Relaxed structures: YOBr on MoSTe

In the stack, the two sheets are strained by up to about 3% to share a cell.

The stack (Br20Mo15O20S15Te15Y20), relaxed in r2SCAN+rVV10:
105
Lattice="12.0832 0 0 -0.2327 12.0809 0 0 0 26.69" pbc="T T F"
S 6.978 0.266 7
S 3.74 1.072 7.001
S 0.503 1.877 7.001
S 9.348 2.684 7
S 6.109 3.487 6.998
S 2.873 4.292 6.998
S 11.718 5.098 6.998
S 8.481 5.905 6.996
S 5.243 6.709 6.999
S 2.006 7.515 6.998
S 10.851 8.322 6.999
S 7.614 9.127 6.999
S 4.376 9.931 6.999
S 1.138 10.736 7
S 9.984 11.542 7
Mo 12.079 0.003 8.47
Mo 8.842 0.809 8.47
Mo 5.604 1.614 8.471
Mo 2.367 2.42 8.471
Mo 11.212 3.225 8.47
Mo 7.974 4.03 8.468
Mo 4.736 4.835 8.467
Mo 1.499 5.642 8.465
Mo 10.345 6.448 8.464
Mo 7.108 7.253 8.464
Mo 3.87 8.057 8.467
Mo 0.631 8.862 8.469
Mo 9.476 9.668 8.47
Mo 6.239 10.473 8.469
Mo 3.001 11.279 8.469
Te 6.978 0.265 10.362
Te 3.741 1.072 10.364
Te 0.503 1.878 10.366
Te 9.347 2.685 10.365
Te 6.108 3.492 10.362
Te 2.871 4.298 10.358
Te 11.718 5.104 10.353
Te 8.483 5.908 10.351
Te 5.247 6.71 10.354
Te 2.008 7.513 10.359
Te 10.85 8.319 10.362
Te 7.61 9.125 10.362
Te 4.372 9.929 10.36
Te 1.135 10.733 10.358
Te 9.982 11.539 10.36
Br 10.569 0.775 14.11
Br 6.921 1.982 14.109
Br 3.274 3.187 14.111
Br 11.707 4.395 14.116
Br 8.056 5.604 14.117
Br 4.405 6.815 14.114
Br 0.76 8.024 14.109
Br 9.2 9.232 14.108
Br 5.554 10.441 14.11
Br 1.904 11.649 14.111
Y 4.527 0.774 15.769
Y 0.879 1.982 15.77
Y 9.314 3.19 15.77
Y 5.666 4.398 15.77
Y 2.018 5.606 15.771
Y 10.453 6.815 15.771
Y 6.805 8.023 15.771
Y 3.156 9.231 15.77
Y 11.591 10.439 15.77
Y 7.943 11.647 15.77
O 0.31 0.17 16.903
O 6.352 0.17 16.895
O 2.703 1.378 16.895
O 8.745 1.378 16.903
O 5.097 2.586 16.903
O 11.138 2.586 16.895
O 1.449 3.795 16.904
O 7.49 3.794 16.895
O 3.842 5.002 16.895
O 9.884 5.003 16.904
O 0.194 6.211 16.894
O 6.235 6.211 16.904
O 2.587 7.419 16.904
O 8.629 7.419 16.894
O 4.981 8.627 16.894
O 11.022 8.626 16.903
O 1.332 9.835 16.894
O 7.374 9.835 16.904
O 3.726 11.043 16.903
O 9.767 11.043 16.895
Y 10.569 0.774 18.035
Y 6.921 1.982 18.036
Y 3.273 3.19 18.036
Y 11.708 4.398 18.035
Y 8.059 5.606 18.035
Y 4.411 6.814 18.035
Y 0.763 8.023 18.036
Y 9.198 9.231 18.036
Y 5.55 10.439 18.036
Y 1.901 11.647 18.035
Br 4.527 0.774 19.688
Br 0.879 1.982 19.688
Br 9.314 3.191 19.688
Br 5.666 4.399 19.688
Br 2.018 5.606 19.688
Br 10.452 6.815 19.687
Br 6.805 8.022 19.688
Br 3.156 9.231 19.688
Br 11.592 10.439 19.688
Br 7.943 11.646 19.688
